Relaxed structures from a DFT study of these cases:
- Sb in place of one Al atom in the top plane of the Al/Ir-terminated IrAl(110) surface
- Sb in place of one Al atom 2.2 Å below the Al/Ir-terminated IrAl(110) surface
- Sb in place of one Al atom 4.4 Å below the Al/Ir-terminated IrAl(110) surface

They can include metastable forms, forms that only their symmetry keeps from distorting, and reference structures, such as a clean host or a free molecule. Many lattices were held, and may come from another functional. Learned potentials proposed many of the starting structures, and made any amorphous part.

A slab (23 Al, 24 Ir and 1 Sb atoms), relaxed in rev-vdW-DF2 with the first 16 atoms held:
48
Lattice="7.3646 0 0 -2.4549 6.9434 0 0 0 24.1" pbc="T T F"
Al 3.682 0 5.5
Ir 6.137 0.868 5.5
Al 1.227 1.736 5.5
Ir 3.682 2.604 5.5
Al -1.227 3.472 5.5
Ir 1.227 4.34 5.5
Al 3.682 5.207 5.5
Ir -1.227 6.075 5.5
Al 0 0 7.626
Ir 2.455 0.868 7.626
Al 4.91 1.736 7.626
Ir 0 2.604 7.626
Al 2.455 3.472 7.626
Ir 4.91 4.34 7.626
Al 0 5.207 7.626
Ir 2.455 6.075 7.626
Al 3.682 0 9.738
Al 1.227 1.735 9.736
Al -1.228 3.471 9.738
Al 3.682 5.208 9.736
Ir 6.135 0.869 9.751
Ir 3.681 2.604 9.756
Ir 1.228 4.339 9.756
Ir -1.225 6.074 9.751
Al 0.001 0 11.878
Ir 2.45 0.861 11.858
Al 4.902 1.742 11.9
Ir -0.005 2.597 11.858
Al 2.455 3.472 11.887
Ir 4.916 4.348 11.858
Al 0.009 5.202 11.9
Ir 2.461 6.084 11.858
Ir 3.688 2.601 13.94
Ir 1.223 4.344 13.94
Al 3.683 0.001 14.045
Ir 6.147 0.862 13.955
Al 1.24 1.754 14.019
Al -1.227 3.472 14.045
Al 3.671 5.191 14.019
Ir -1.236 6.083 13.955
Ir 2.439 0.898 16.035
Ir 0.035 2.598 16.036
Ir 4.877 4.347 16.035
Ir 2.473 6.046 16.036
Al 0.001 0.001 16.233
Al 4.968 1.696 16.214
Al -0.056 5.249 16.214
Sb 2.456 3.472 16.976

A slab (23 Al, 24 Ir and 1 Sb atoms), relaxed in rev-vdW-DF2 with the first 16 atoms held:
48
Lattice="7.3646 0 0 -2.4549 6.9434 0 0 0 24.1" pbc="T T F"
Al 3.682 0 5.5
Ir 6.137 0.868 5.5
Al 1.227 1.736 5.5
Ir 3.682 2.604 5.5
Al -1.227 3.472 5.5
Ir 1.227 4.34 5.5
Al 3.682 5.207 5.5
Ir -1.227 6.075 5.5
Al 0 0 7.626
Ir 2.455 0.868 7.626
Al 4.91 1.736 7.626
Ir 0 2.604 7.626
Al 2.455 3.472 7.626
Ir 4.91 4.34 7.626
Al 0 5.207 7.626
Ir 2.455 6.075 7.626
Al 3.682 0 9.74
Al 1.232 1.732 9.734
Al -1.228 3.471 9.733
Al 3.677 5.21 9.734
Ir 6.138 0.867 9.756
Ir 3.681 2.604 9.756
Ir 1.228 4.338 9.756
Ir -1.229 6.075 9.756
Ir 0.008 2.598 11.849
Ir 4.902 4.346 11.849
Al 0.001 0 11.89
Ir 2.45 0.872 11.874
Al 4.891 1.709 11.877
Al 2.455 3.472 11.89
Al 0.02 5.236 11.877
Ir 2.46 6.073 11.874
Ir 6.144 0.839 13.956
Ir 3.653 2.6 13.957
Ir 1.26 4.346 13.957
Ir -1.232 6.109 13.957
Al 3.683 0.001 14.104
Al 1.256 1.718 14.115
Al 3.657 5.229 14.115
Sb -1.226 3.474 14.161
Ir 2.47 0.86 16.112
Ir 2.443 6.087 16.112
Ir 0.055 2.567 16.184
Ir 4.857 4.379 16.184
Al 0.001 0.001 16.415
Al 2.456 3.473 16.416
Al 4.893 1.713 16.512
Al 0.019 5.234 16.514

A slab (23 Al, 24 Ir and 1 Sb atoms), relaxed in rev-vdW-DF2 with the first 16 atoms held:
48
Lattice="7.3646 0 0 -2.4549 6.9434 0 0 0 24.1" pbc="T T F"
Al 3.682 0 5.5
Ir 6.137 0.868 5.5
Al 1.227 1.736 5.5
Ir 3.682 2.604 5.5
Al -1.227 3.472 5.5
Ir 1.227 4.34 5.5
Al 3.682 5.207 5.5
Ir -1.227 6.075 5.5
Al 0 0 7.626
Ir 2.455 0.868 7.626
Al 4.91 1.736 7.626
Ir 0 2.604 7.626
Al 2.455 3.472 7.626
Ir 4.91 4.34 7.626
Al 0 5.207 7.626
Ir 2.455 6.075 7.626
Al 1.249 1.766 9.715
Al 6.136 3.47 9.74
Al 3.659 5.175 9.715
Al 1.227 6.942 9.74
Ir 6.124 0.876 9.755
Ir 3.685 2.6 9.781
Ir 1.223 4.341 9.781
Ir -1.216 6.065 9.755
Ir 2.486 0.876 11.898
Ir -0.002 2.636 11.899
Al 2.454 3.469 11.95
Ir 4.91 4.303 11.899
Ir 2.421 6.063 11.899
Al 4.882 1.752 11.95
Al 0.025 5.186 11.951
Sb 4.908 6.941 11.955
Ir 3.681 2.598 14.015
Ir 1.223 4.336 14.015
Ir 6.111 0.88 14.053
Al 6.134 3.467 14.149
Ir -1.206 6.055 14.053
Al 1.225 6.939 14.149
Al 1.248 1.765 14.185
Al 3.656 5.17 14.185
Ir 2.455 0.857 16.143
Ir -0.009 2.6 16.143
Ir 4.913 4.334 16.143
Ir 2.449 6.076 16.143
Al 4.893 1.74 16.437
Al 2.452 3.467 16.42
Al 0.01 5.193 16.437
Al 4.907 6.939 16.435
